Relaxed structures from a DFT study of the gas-phase reaction Hf(CH3)2Cp2 + cyclo[OSiH2OSiH2] → Hf(OSiH2OSiH2(cyclo[CHCHCHCHCH]))(CH3)2Cp; second reactant: a molecular model of a siloxane ring of two Si, surface modeled: silica

They can include metastable forms and fragments. Learned potentials proposed many of the starting structures.

A free molecule (12 C, 20 H, 1 Hf, 2 O and 2 Si atoms, singlet), relaxed in ωB97X-D3(BJ):
37
pbc="F F F"
Hf 0.349 1.71 -0.775
C 2.397 0.874 -1.061
H 3.161 1.652 -0.881
H 2.657 0.012 -0.424
H 2.507 0.551 -2.114
C 0.424 3.528 -2.059
H 1.23 4.224 -1.767
H 0.629 3.205 -3.097
H -0.517 4.106 -2.077
C 0.168 1.08 1.634
H 0.36 0.036 1.883
C 1.133 2.12 1.582
H 2.195 2.017 1.801
C 0.474 3.307 1.179
H 0.937 4.282 1.026
C -0.898 3.001 0.98
H -1.666 3.701 0.649
C -1.089 1.627 1.271
H -2.028 1.077 1.199
O -0.845 0.487 -1.734
Si -2.032 -0.59 -1.967
H -3.201 0.062 -2.6
H -1.521 -1.702 -2.811
O -2.545 -1.218 -0.543
Si -2.038 -2.272 0.606
H -3.186 -3.152 0.939
H -1.595 -1.527 1.807
C -0.584 -3.327 0.004
H -0.911 -3.885 -0.887
C 0.555 -2.381 -0.155
H 0.67 -1.682 -0.986
C 1.383 -2.511 0.918
H 2.278 -1.916 1.111
C 0.886 -3.577 1.778
H 1.352 -3.894 2.714
C -0.241 -4.105 1.227
H -0.847 -4.919 1.631
